Relaxed structures from a DFT study of Hf in place of Nb at the 180° domain wall on (11-20) in R3c LiNbO3

They can include metastable forms and reference structures, such as a clean host or a free molecule. Learned potentials proposed many of the starting structures, and made any amorphous part.

The defect with the wall at one place (HfLi44Nb43O132, charge -1), relaxed in r2SCAN+rVV10:
220
Lattice="9.2254 2.9541 0 -9.2254 5.9081 0 4.6119 1.4767 28.1051" pbc="T T T"
O -1.588 2.263 0.302
O 3.036 4.901 0.349
O -6.202 5.216 0.303
O -1.591 7.851 0.332
O 3.131 2.05 0.625
O -1.483 5.003 0.626
Nb 4.085 3.539 1.245
Nb -0.549 6.516 1.228
Nb -2.821 3.511 1.307
Li 0.169 3.579 1.335
Li 7.033 3.573 1.282
Nb -7.433 6.466 1.31
Li -4.434 6.524 1.331
Li 2.41 6.531 1.296
O 5.452 4.99 1.97
O 0.834 7.944 1.965
O 5.434 2.273 2.214
O 0.821 5.231 2.214
O 0.866 1.935 2.27
O -3.747 4.889 2.272
O -1.435 3.399 2.828
O -6.049 6.352 2.828
O 3.164 3.758 2.927
O -1.451 6.711 2.925
O 7.768 3.513 3.155
O 3.155 6.468 3.159
Nb -0.54 2.036 3.829
Li 2.47 2.079 3.812
Nb -5.147 4.988 3.828
Li -2.137 5.03 3.81
Nb 1.755 4.992 3.828
Li 4.743 4.985 3.847
Nb -2.849 7.945 3.838
Li 0.132 7.935 3.843
O 0.859 3.495 4.51
O -3.754 6.451 4.512
O 0.86 0.778 4.738
O -3.753 3.734 4.74
O 5.501 3.4 4.831
O 0.888 6.355 4.832
O 3.196 4.88 5.385
O -1.417 7.833 5.383
O -1.448 2.255 5.472
O -6.061 5.21 5.473
O 3.165 2.021 5.702
O -1.448 4.974 5.703
Nb -2.85 3.524 6.398
Nb 4.066 3.52 6.372
Li 7.046 3.514 6.365
Li 0.158 3.555 6.4
Nb -7.456 6.472 6.389
Li -4.455 6.507 6.409
Nb -0.542 6.47 6.374
Li 2.437 6.464 6.366
O 5.462 4.989 7.055
O 0.849 7.946 7.055
O 5.469 2.278 7.288
O 0.856 5.233 7.289
O 0.868 1.925 7.383
O -3.748 4.877 7.387
O -1.444 3.414 7.938
O -6.056 6.371 7.938
O 3.129 3.751 8.003
O -1.482 6.707 8.001
O 7.754 3.513 8.242
O 3.139 6.47 8.246
Nb -0.52 2.032 8.911
Li 2.48 2.089 8.884
Nb -5.151 4.994 8.933
Li -2.144 5.047 8.877
Li 4.731 5.061 8.917
Li 0.121 8.011 8.919
Nb 6.388 2.063 8.964
Nb 1.778 5.014 8.967
O 0.819 3.53 9.59
O -3.792 6.483 9.586
O 5.342 3.423 9.869
O 9.936 3.748 9.907
O 0.731 6.377 9.869
O 5.322 6.701 9.908
O 3.064 4.868 10.498
O 7.651 5.181 10.536
O -1.551 7.819 10.499
O 3.03 8.147 10.543
O 2.947 2.128 10.829
O -1.659 5.075 10.819
Nb 1.987 0.658 11.489
Nb -2.604 3.586 11.461
Nb 4.305 3.603 11.511
Li 8.267 3.552 11.512
Li -3.309 6.506 11.535
Li 3.652 6.507 11.502
Nb -0.308 6.555 11.507
Li 1.281 3.547 11.55
O 5.251 5.089 12.164
O 0.634 8.039 12.165
O 0.633 1.883 12.422
O -3.968 4.852 12.399
O 5.227 2.232 12.461
O 0.613 5.189 12.467
O 2.916 3.723 13.025
O -1.7 6.672 13.023
O -1.683 3.376 13.117
O -6.304 6.323 13.132
O 7.542 3.609 13.364
O 2.935 6.57 13.362
Li 3.627 2.086 14.029
Li -0.983 5.043 14.016
Nb 2.029 5.079 14.042
Nb -2.588 8.028 14.04
Li 1.354 8.035 14.044
Nb 4.347 8.009 14.048
Li 5.968 5.074 14.061
Nb 8.922 5.071 14.094
O 0.623 3.627 14.704
O -3.993 6.575 14.7
O 5.231 3.38 14.928
O 0.635 6.353 14.933
O 9.83 3.717 15.038
O 5.227 6.659 15.001
O 7.516 5.197 15.585
O 2.92 8.14 15.604
O 2.925 4.859 15.674
O -1.689 7.809 15.675
O 2.923 2.143 15.92
O -1.652 5.099 15.907
Li 1.348 3.569 16.598
Nb 4.361 3.568 16.603
Li 8.214 3.584 16.616
Li -3.271 6.522 16.589
Nb -0.253 6.526 16.597
Li 3.662 6.525 16.587
Nb 6.639 6.59 16.632
Nb 2.044 9.488 16.594
O 5.238 5.083 17.252
O 0.62 8.05 17.258
O 5.271 7.793 17.414
O 9.838 4.856 17.494
O 5.252 2.241 17.568
O 0.622 5.187 17.576
O 2.932 3.699 18.158
O -1.662 6.671 18.161
O 2.904 9.327 18.247
O 7.551 6.339 18.25
O 7.526 3.635 18.528
O 2.898 6.543 18.474
Nb 8.958 5.008 19.148
Li 3.668 2.099 19.177
Li -0.931 5.034 19.167
Nb 2.045 5.025 19.162
Li 5.965 5.022 19.151
Nb -2.58 7.951 19.196
Li 1.31 7.985 19.157
Hf 4.311 7.999 19.16
O 0.614 3.609 19.8
O -3.949 6.662 19.846
O 5.239 3.414 20.078
O 0.621 6.324 20.072
O 9.868 3.703 20.155
O 5.279 6.593 20.221
O 2.926 4.85 20.815
O 7.592 5.179 20.765
O -1.642 7.829 20.82
O 2.916 8.123 20.78
O 2.926 2.14 21.066
O -1.673 5.096 21.068
Li 1.346 3.565 21.712
Nb 4.363 3.582 21.725
Li 8.29 3.566 21.732
Li -3.271 6.53 21.724
Nb -0.253 6.53 21.728
Li 3.666 6.509 21.731
Nb 6.636 6.519 21.652
Nb 2.054 9.48 21.729
O 5.236 5.08 22.43
O 0.626 8.048 22.403
O 9.845 4.851 22.644
O 5.223 2.224 22.715
O 0.616 5.181 22.714
O 5.241 7.819 22.659
O 2.913 3.722 23.284
O -1.695 6.673 23.278
O 7.53 6.32 23.395
O 2.932 9.303 23.397
O 7.546 3.609 23.615
O 2.929 6.579 23.616
Nb 8.91 5.12 24.25
Li 3.658 2.131 24.274
Li -0.981 5.075 24.265
Nb 2.038 5.067 24.274
Li 5.931 5.053 24.292
Nb -2.579 8.018 24.271
Li 1.302 7.999 24.295
Nb 4.338 8.031 24.279
O 0.632 3.616 24.953
O -3.981 6.565 24.96
O 5.235 3.364 25.191
O 0.618 6.318 25.189
O 9.822 3.733 25.297
O 5.219 6.673 25.303
O 2.961 4.846 25.91
O 7.532 5.181 25.864
O -1.656 7.793 25.908
O 2.916 8.139 25.855
O 12.169 5.093 26.153
O 7.554 8.038 26.156
Li 1.358 3.545 26.818
Li 8.222 3.546 26.771
Nb 11.195 3.606 26.765
Li -3.255 6.494 26.82
Li 3.613 6.502 26.782
Nb 6.611 6.549 26.811
Nb 4.321 3.577 26.862
Nb -0.296 6.531 26.86
O 5.261 5.072 27.497
O 0.644 8.025 27.492
O 5.356 2.223 27.778
O 9.982 4.869 27.826
O 0.742 5.176 27.778
O 5.368 7.817 27.824

The defect with the wall at one place (HfLi44Nb43O132, charge -1), relaxed in r2SCAN+rVV10:
220
Lattice="9.2254 2.9541 0 -9.2254 5.9081 0 4.6119 1.4767 28.1051" pbc="T T T"
O -1.562 2.247 0.278
O 3.067 4.893 0.326
O -6.174 5.206 0.279
O -1.546 7.848 0.326
O 3.159 2.043 0.606
O -1.45 4.998 0.612
Nb 4.1 3.535 1.246
Nb -0.51 6.49 1.247
Nb -2.779 3.509 1.335
Li 0.198 3.569 1.333
Li 7.062 3.571 1.287
Nb -7.418 6.475 1.293
Li -4.418 6.52 1.323
Li 2.452 6.531 1.286
O 0.865 7.939 1.947
O 5.476 4.976 1.952
O 0.886 1.934 2.239
O 5.46 2.27 2.195
O -3.722 4.883 2.249
O 0.85 5.229 2.196
O -1.404 3.382 2.807
O -6.025 6.35 2.801
O 3.183 3.751 2.912
O -1.424 6.705 2.914
O 3.174 6.459 3.143
O 7.788 3.499 3.152
Li 2.485 2.062 3.814
Nb 6.381 2.051 3.834
Nb -5.145 4.993 3.826
Li -2.111 5.024 3.808
Nb 1.772 5.008 3.835
Li 4.761 4.986 3.83
Li 0.172 7.952 3.839
Nb -0.494 2 3.854
O 0.872 3.507 4.49
O -3.736 6.447 4.488
O 0.89 0.797 4.71
O -3.739 3.722 4.708
O 5.505 3.396 4.819
O 0.888 6.352 4.825
O 3.195 4.893 5.388
O -6.05 5.205 5.445
O -1.424 7.843 5.39
O -1.427 2.264 5.462
O 3.182 2.038 5.675
O -1.433 4.975 5.7
Nb -2.861 3.546 6.376
Li 0.129 3.549 6.372
Nb 4.055 3.535 6.381
Li 7.075 3.553 6.393
Li -4.476 6.516 6.373
Nb -0.555 6.493 6.379
Li 2.465 6.495 6.382
Nb 1.78 0.597 6.452
O 5.491 4.977 7.038
O 0.863 7.93 7.036
O 0.826 1.938 7.34
O 5.492 2.267 7.288
O -3.725 4.902 7.324
O 0.834 5.197 7.284
O -1.451 3.414 7.949
O -6.086 6.431 7.881
O 3.179 3.704 8.027
O -1.431 6.7 8.032
O 7.803 3.509 8.303
O 3.141 6.363 8.259
Nb 6.37 2.093 8.943
Hf -5.12 5.025 8.945
Li -2.116 5.038 8.947
Li 4.749 5.019 8.926
Nb 1.771 5.074 8.911
Li 0.121 7.993 8.938
Nb -0.541 2.108 8.956
Li 2.452 2.092 8.952
O 0.888 3.484 9.577
O -3.709 6.484 9.63
O 5.483 3.42 9.945
O 10.092 3.734 9.853
O 0.852 6.355 9.941
O 5.515 6.654 9.856
O 3.163 4.878 10.537
O -1.431 7.84 10.527
O 7.804 5.216 10.609
O 3.146 8.187 10.691
O -1.429 4.978 10.844
O 3.177 2.036 10.851
Li 0.201 3.532 11.492
Nb 4.055 3.549 11.502
Li 7.071 3.548 11.507
Li -4.473 6.5 11.519
Nb -0.556 6.499 11.506
Li 2.463 6.504 11.515
Nb 6.372 6.491 11.511
Nb 1.777 9.391 11.473
O 5.493 4.974 12.185
O 0.842 7.926 12.196
O 5.49 2.26 12.429
O 0.88 5.217 12.428
O 0.901 1.92 12.518
O -3.728 4.887 12.501
O -1.412 3.399 13.062
O -6.034 6.367 13.102
O 3.185 3.736 13.176
O -1.445 6.673 13.171
O 7.794 3.49 13.398
O 3.185 6.451 13.404
Li 2.446 2.041 14.043
Nb 8.718 5 14.013
Li -2.163 4.988 14.06
Nb 1.779 4.998 14.064
Li 4.79 5.034 14.076
Nb -2.837 7.946 14.061
Li 0.172 7.985 14.087
Nb 4.07 7.971 14.056
O 0.873 3.511 14.74
O -3.744 6.457 14.743
O 10.1 3.743 14.986
O 5.496 6.705 14.97
O 5.501 3.396 15.077
O 0.891 6.356 15.081
O 3.189 4.887 15.643
O -1.422 7.838 15.636
O 7.782 5.234 15.68
O 3.158 8.175 15.705
O 3.166 2.029 15.939
O -1.443 4.987 15.937
Nb 4.112 3.515 16.59
Nb 11.021 3.532 16.644
Li 0.148 3.567 16.594
Li 7.133 3.572 16.555
Li -4.463 6.52 16.604
Nb -0.5 6.472 16.594
Li 2.501 6.519 16.569
Nb 6.427 6.465 16.618
O 5.469 4.992 17.273
O 0.849 7.952 17.285
O 5.353 2.252 17.605
O 9.99 4.893 17.566
O 0.743 5.209 17.605
O 5.384 7.835 17.56
O 3.075 3.695 18.234
O 7.706 6.325 18.194
O -1.54 6.649 18.233
O 3.095 9.28 18.195
O 7.597 3.588 18.514
O 2.982 6.543 18.517
Nb 2.029 5.052 19.138
Nb -2.586 8.01 19.136
Li 3.685 2.058 19.186
Li -0.929 5.015 19.184
Li 5.937 5.027 19.219
Nb 8.937 5.085 19.193
Li 1.335 7.977 19.226
Nb 4.339 8.03 19.175
O 0.663 3.605 19.861
O -3.949 6.556 19.856
O 5.288 3.366 20.101
O 0.673 6.319 20.102
O 9.861 3.704 20.163
O 5.248 6.655 20.164
O 7.55 5.194 20.719
O 2.939 8.149 20.717
O 2.949 4.84 20.815
O -1.664 7.793 20.814
O 2.955 2.129 21.048
O -1.658 5.082 21.049
Li 1.372 3.605 21.738
Nb 4.352 3.599 21.732
Li 8.259 3.563 21.703
Li 3.645 6.52 21.696
Li -3.245 6.561 21.737
Nb -0.264 6.555 21.729
Nb 6.649 6.555 21.716
Nb 2.042 9.504 21.708
O 5.255 5.097 22.402
O 0.641 8.052 22.399
O 9.866 4.862 22.63
O 5.253 7.816 22.629
O 5.224 2.239 22.718
O 0.611 5.194 22.72
O 2.918 3.717 23.273
O -1.695 6.671 23.273
O 7.56 6.34 23.364
O 2.947 9.292 23.363
O 7.561 3.622 23.594
O 2.948 6.575 23.593
Li 3.678 2.132 24.256
Li 5.95 5.037 24.292
Li -0.938 5.09 24.26
Nb 2.044 5.08 24.267
Nb 8.959 5.08 24.276
Nb -2.562 8.033 24.276
Li 1.332 7.994 24.294
Nb 4.343 8.035 24.277
O 0.652 3.603 24.947
O -3.961 6.558 24.944
O 5.256 3.36 25.177
O 0.645 6.313 25.18
O 9.856 3.718 25.276
O 5.244 6.673 25.274
O 7.554 5.182 25.832
O 2.943 8.137 25.831
O 2.986 4.844 25.891
O -1.626 7.794 25.891
O 12.194 5.082 26.134
O 7.585 8.035 26.138
Li 1.383 3.542 26.82
Li 8.251 3.54 26.769
Nb 11.243 3.606 26.8
Li -3.218 6.492 26.807
Li 3.632 6.501 26.774
Nb 6.63 6.559 26.798
Nb 4.335 3.577 26.859
Nb -0.259 6.512 26.875
O 5.289 5.067 27.478
O 0.678 8.021 27.478
O 5.384 2.215 27.755
O 10.009 4.853 27.801
O 0.783 5.173 27.772
O 5.397 7.807 27.8

The defect with the wall at one place (HfLi44Nb43O132, charge -1), relaxed in r2SCAN+rVV10:
220
Lattice="9.2254 2.9541 0 -9.2254 5.9081 0 4.6119 1.4767 28.1051" pbc="T T T"
O -1.58 2.25 0.286
O 3.047 4.889 0.332
O -6.193 5.205 0.288
O -1.564 7.844 0.333
O 3.145 2.041 0.616
O -1.467 4.994 0.615
Nb 4.088 3.533 1.244
Nb -0.522 6.484 1.246
Nb -2.808 3.51 1.316
Li 0.187 3.565 1.333
Li 7.045 3.567 1.292
Nb -7.42 6.461 1.311
Li -4.425 6.521 1.335
Li 2.436 6.52 1.291
O 5.461 4.981 1.957
O 0.849 7.936 1.959
O 5.451 2.271 2.203
O 0.838 5.224 2.202
O 0.878 1.93 2.257
O -3.734 4.884 2.255
O -1.42 3.386 2.813
O -6.034 6.342 2.813
O 3.171 3.743 2.917
O -1.442 6.698 2.916
O 7.783 3.502 3.149
O 3.17 6.454 3.148
Nb -0.521 2.019 3.834
Li 2.482 2.06 3.813
Nb -5.143 4.976 3.839
Li -2.133 5.018 3.812
Nb 1.769 4.99 3.838
Li 4.755 4.985 3.842
Nb -2.843 7.945 3.838
Li 0.147 7.94 3.847
O 0.863 3.495 4.503
O -3.748 6.447 4.499
O 0.874 0.781 4.726
O -3.737 3.732 4.723
O 5.505 3.397 4.819
O 0.894 6.351 4.818
O 3.2 4.875 5.375
O -1.412 7.827 5.374
O -1.447 2.246 5.459
O -6.057 5.198 5.459
O 3.175 2.014 5.695
O -1.438 4.97 5.693
Nb 1.763 0.582 6.413
Nb -2.836 3.521 6.395
Li 0.159 3.547 6.418
Nb 4.073 3.512 6.374
Li 7.063 3.508 6.371
Li -4.46 6.509 6.399
Nb -0.538 6.464 6.376
Li 2.437 6.468 6.366
O 5.464 4.989 7.041
O 0.851 7.94 7.042
O 5.474 2.279 7.277
O 0.861 5.233 7.28
O 0.866 1.921 7.374
O -3.746 4.882 7.36
O -1.442 3.407 7.921
O -6.053 6.359 7.925
O 3.13 3.745 7.994
O -1.48 6.699 7.996
O 7.759 3.505 8.246
O 3.146 6.463 8.237
Li 2.453 2.082 8.883
Nb -5.12 4.976 8.918
Li -2.131 5.033 8.883
Li 4.75 5.058 8.912
Li 0.131 8.029 8.905
Nb -0.557 2.041 8.976
Nb 6.398 2.067 8.959
Nb 1.785 5.017 8.966
O 0.815 3.531 9.575
O -3.788 6.482 9.571
O 5.34 3.419 9.86
O 9.948 3.755 9.892
O 0.742 6.387 9.86
O 5.348 6.696 9.864
O 3.055 4.861 10.493
O 7.632 5.176 10.542
O -1.562 7.809 10.505
O 3.048 8.132 10.536
O 2.952 2.123 10.822
O -1.62 5.071 10.805
Li 1.303 3.544 11.531
Li 8.215 3.537 11.543
Nb 4.318 3.592 11.51
Nb -2.644 3.66 11.517
Nb -7.214 6.538 11.467
Li -3.296 6.529 11.518
Nb -0.298 6.546 11.5
Li 3.634 6.483 11.503
O 5.244 5.09 12.153
O 0.638 8.043 12.153
O -3.931 4.854 12.335
O 0.633 1.886 12.399
O 5.251 2.245 12.456
O 0.62 5.185 12.465
O 2.924 3.709 13.032
O -1.67 6.679 13.037
O -1.68 3.366 13.134
O -6.335 6.364 13.135
O 7.533 3.625 13.416
O 2.908 6.54 13.358
Li -0.952 5.022 14.043
Nb 2.022 5.046 14.048
Nb 8.941 5.025 14.041
Li 5.969 5.051 14.048
Li 1.306 8.019 14.046
Li 3.64 2.092 14.052
Nb -2.603 7.969 14.086
Hf 4.287 8.014 14.075
O 0.607 3.616 14.692
O -3.959 6.67 14.742
O 5.241 3.424 14.962
O 0.623 6.337 14.955
O 9.853 3.715 15.051
O 5.269 6.605 15.117
O 7.579 5.178 15.649
O 2.912 4.846 15.697
O -1.655 7.826 15.706
O 2.898 8.118 15.673
O 2.926 2.143 15.951
O -1.67 5.1 15.952
Li 1.335 3.574 16.593
Nb 4.358 3.585 16.61
Li 8.277 3.57 16.616
Li -3.275 6.538 16.609
Nb -0.257 6.535 16.614
Li 3.663 6.505 16.619
Nb 6.639 6.526 16.551
Nb 2.043 9.489 16.619
O 5.22 5.087 17.313
O 0.61 8.056 17.291
O 9.845 4.866 17.525
O 5.242 7.834 17.54
O 5.223 2.235 17.602
O 0.617 5.193 17.601
O 2.914 3.719 18.18
O -1.694 6.67 18.175
O 7.513 6.315 18.277
O 2.916 9.301 18.281
O 7.539 3.612 18.508
O 2.923 6.581 18.509
Li 3.639 2.105 19.165
Li -0.999 5.041 19.152
Nb 2.04 5.058 19.163
Li 5.952 5.078 19.164
Nb 8.934 5.09 19.15
Nb -2.575 8.009 19.162
Li 1.32 8.027 19.178
Nb 4.348 8.017 19.165
O 0.606 3.637 19.835
O -4.005 6.584 19.844
O 5.224 3.394 20.074
O 0.609 6.35 20.073
O 9.818 3.74 20.174
O 5.213 6.677 20.177
O 2.903 8.152 20.743
O 2.919 4.87 20.817
O 7.52 5.194 20.753
O -1.696 7.819 20.816
O 2.913 2.151 21.058
O -1.701 5.099 21.059
Li 1.336 3.584 21.729
Nb 4.341 3.586 21.723
Li 8.259 3.582 21.708
Li -3.276 6.537 21.732
Nb -0.274 6.538 21.722
Li 3.641 6.538 21.717
Nb 6.645 6.535 21.725
Nb 2.022 9.495 21.707
O 5.222 5.102 22.399
O 0.607 8.056 22.394
O 9.834 4.869 22.645
O 5.219 7.818 22.642
O 5.212 2.238 22.709
O 0.598 5.191 22.709
O 2.901 3.724 23.273
O -1.713 6.678 23.273
O 7.534 6.351 23.387
O 2.917 9.3 23.376
O 7.534 3.628 23.605
O 2.919 6.58 23.605
Li 3.648 2.134 24.263
Li 5.918 5.04 24.294
Li -0.961 5.091 24.267
Nb 2.031 5.073 24.274
Nb 8.939 5.081 24.283
Nb -2.581 8.03 24.275
Li 1.308 7.996 24.286
Nb 4.32 8.041 24.277
O -3.984 6.566 24.948
O 0.631 3.611 24.952
O 5.23 3.361 25.18
O 0.617 6.316 25.179
O 9.834 3.719 25.287
O 5.22 6.678 25.286
O 7.532 5.178 25.847
O 2.919 8.133 25.845
O 2.965 4.842 25.896
O -1.648 7.796 25.897
O 12.174 5.082 26.144
O 7.562 8.037 26.145
Li 1.37 3.538 26.817
Li 8.232 3.54 26.775
Nb 11.227 3.6 26.804
Li -3.243 6.493 26.814
Li 3.619 6.496 26.773
Nb 6.61 6.555 26.798
Nb 4.326 3.567 26.867
Nb -0.284 6.52 26.866
O 5.268 5.066 27.484
O 0.656 8.02 27.486
O 5.37 2.218 27.769
O 9.992 4.854 27.81
O 0.758 5.172 27.769
O 5.38 7.81 27.811

The defect with the wall at one place (HfLi44Nb43O132, charge -1), relaxed in r2SCAN+rVV10:
220
Lattice="9.2254 2.9541 0 -9.2254 5.9081 0 4.6119 1.4767 28.1051" pbc="T T T"
O -1.582 2.253 0.288
O 3.039 4.893 0.334
O -6.195 5.207 0.288
O -1.571 7.847 0.336
O 3.145 2.045 0.619
O -1.467 4.999 0.618
Nb 4.083 3.544 1.24
Nb -0.526 6.495 1.242
Nb -2.807 3.511 1.312
Li 0.185 3.57 1.333
Li 7.042 3.572 1.293
Nb -7.418 6.464 1.314
Li -4.429 6.525 1.335
Li 2.432 6.525 1.292
O 5.463 4.982 1.959
O 0.851 7.936 1.96
O 5.448 2.272 2.209
O 0.835 5.225 2.209
O 0.883 1.934 2.254
O -3.73 4.888 2.254
O -1.417 3.386 2.813
O -6.029 6.339 2.813
O 3.18 3.748 2.925
O -1.433 6.702 2.926
O 7.785 3.497 3.153
O 3.173 6.45 3.154
Nb -0.518 2.021 3.831
Li 2.497 2.065 3.817
Nb -5.13 4.973 3.834
Li -2.117 5.019 3.82
Nb 1.769 4.991 3.834
Li 4.768 4.979 3.844
Nb -2.844 7.945 3.832
Li 0.154 7.932 3.844
O 0.876 3.488 4.501
O -3.736 6.443 4.5
O 0.886 0.768 4.719
O -3.725 3.724 4.722
O 5.512 3.389 4.833
O 0.9 6.343 4.833
O 3.201 4.873 5.397
O -1.411 7.828 5.397
O -1.429 2.241 5.453
O -6.04 5.196 5.455
O 3.197 2.014 5.704
O -1.416 4.969 5.705
Nb 1.774 0.581 6.398
Nb -2.833 3.531 6.402
Li 0.151 3.537 6.404
Nb 4.077 3.526 6.383
Li 7.073 3.527 6.375
Li -4.46 6.492 6.399
Nb -0.537 6.481 6.386
Li 2.457 6.483 6.376
O 5.492 4.972 7.048
O 0.88 7.927 7.049
O 0.896 1.928 7.347
O 5.496 2.257 7.294
O -3.72 4.881 7.35
O 0.884 5.212 7.297
O -1.406 3.38 7.91
O -6.02 6.336 7.913
O 3.176 3.716 8.032
O -1.434 6.669 8.034
O 7.799 3.479 8.254
O 3.185 6.44 8.255
Li 2.456 2.014 8.932
Nb 6.391 2.046 8.945
Nb -5.144 4.979 8.945
Li -2.15 4.969 8.928
Nb 1.779 4.991 8.946
Nb -0.536 2.02 8.959
Li 4.8 5.038 8.954
Li 0.194 7.995 8.956
O 0.848 3.514 9.599
O -3.759 6.466 9.593
O 10.105 3.776 9.818
O 5.492 6.713 9.81
O 5.486 3.403 9.931
O 0.881 6.355 9.941
O 3.176 4.889 10.498
O 7.745 5.213 10.548
O -1.44 7.84 10.504
O 3.129 8.174 10.548
O 3.165 2.038 10.793
O -1.441 4.981 10.792
Li 2.464 6.511 11.447
Nb 4.111 3.52 11.47
Li 0.108 3.583 11.476
Li 7.082 3.561 11.493
Nb 11.026 3.552 11.546
Nb -0.507 6.468 11.464
Nb 6.383 6.53 11.54
Li -4.462 6.563 11.463
O 5.427 5.021 12.137
O 0.832 7.959 12.129
O 0.713 1.944 12.408
O -3.836 4.938 12.359
O 5.369 2.294 12.452
O 0.716 5.211 12.47
O -6.189 6.397 13.042
O -1.555 3.381 13.054
O 3.057 3.684 13.105
O -1.534 6.666 13.108
O 7.552 3.617 13.437
O 2.915 6.517 13.38
Nb 1.991 5.006 14.027
Nb 8.894 5.015 14.049
Li 3.662 2.059 14.09
Li -0.934 4.991 14.07
Li 5.944 4.994 14.081
Nb -2.639 7.936 14.06
Li 1.265 7.947 14.094
Hf 4.268 7.978 14.061
O 0.624 3.598 14.702
O -3.942 6.642 14.741
O 5.27 3.396 14.995
O 9.87 3.703 15.03
O 0.648 6.308 14.992
O 5.287 6.58 15.096
O 7.59 5.186 15.635
O 2.913 4.824 15.708
O -1.657 7.808 15.711
O 2.9 8.123 15.651
O 2.94 2.129 15.953
O -1.666 5.088 15.955
Li 1.33 3.595 16.594
Nb 4.344 3.602 16.614
Li 8.255 3.554 16.608
Li 3.628 6.491 16.611
Nb 6.627 6.537 16.556
Li -3.278 6.56 16.612
Nb -0.274 6.553 16.616
Nb 2.036 9.493 16.608
O 5.221 5.093 17.319
O 0.609 8.062 17.294
O 9.846 4.867 17.518
O 5.243 7.833 17.53
O 5.208 2.241 17.622
O 0.6 5.199 17.622
O 2.904 3.712 18.191
O -1.707 6.664 18.184
O 7.513 6.307 18.272
O 2.913 9.29 18.273
O 7.539 3.609 18.507
O 2.922 6.577 18.507
Li -0.995 5.04 19.146
Nb 8.934 5.087 19.144
Li 3.638 2.1 19.157
Nb 2.028 5.058 19.157
Li 5.952 5.077 19.166
Nb -2.587 8.011 19.158
Li 1.32 8.029 19.173
Nb 4.343 8.018 19.16
O 0.598 3.632 19.84
O -4.014 6.58 19.846
O 5.222 3.399 20.081
O 0.608 6.356 20.08
O 9.817 3.738 20.173
O 5.211 6.679 20.174
O 2.901 8.152 20.741
O 2.907 4.868 20.82
O 7.517 5.194 20.751
O -1.708 7.817 20.82
O 2.91 2.149 21.058
O -1.704 5.097 21.059
Li 1.33 3.591 21.727
Nb 4.332 3.591 21.721
Li 8.25 3.579 21.705
Li -3.282 6.543 21.729
Nb -0.282 6.543 21.719
Li 3.632 6.535 21.713
Nb 6.641 6.534 21.72
Nb 2.018 9.494 21.703
O 5.215 5.107 22.399
O 0.599 8.06 22.395
O 9.832 4.873 22.646
O 5.217 7.822 22.642
O 5.203 2.244 22.713
O 0.59 5.196 22.713
O 2.893 3.725 23.276
O -1.721 6.679 23.277
O 7.528 6.35 23.387
O 2.911 9.299 23.377
O 7.53 3.63 23.607
O 2.916 6.582 23.607
Li 3.643 2.136 24.261
Li 5.911 5.044 24.289
Li -0.965 5.093 24.264
Nb 2.025 5.075 24.274
Nb 8.933 5.086 24.278
Nb -2.587 8.031 24.273
Li 1.301 7.999 24.283
Nb 4.314 8.046 24.272
O 0.624 3.614 24.954
O -3.991 6.57 24.95
O 5.227 3.366 25.181
O 0.614 6.321 25.181
O 9.83 3.724 25.29
O 5.215 6.682 25.289
O 2.916 8.136 25.849
O 2.959 4.843 25.898
O 7.528 5.181 25.851
O -1.654 7.798 25.898
O 12.171 5.084 26.147
O 7.558 8.04 26.147
Li 1.368 3.543 26.816
Li 8.224 3.542 26.775
Nb 11.219 3.602 26.798
Li -3.246 6.498 26.814
Li 3.611 6.496 26.772
Nb 6.603 6.557 26.792
Nb 4.325 3.57 26.866
Nb -0.288 6.525 26.866
O 5.263 5.07 27.486
O 0.651 8.024 27.487
O 5.369 2.222 27.772
O 9.99 4.86 27.816
O 0.756 5.176 27.771
O 5.377 7.815 27.817
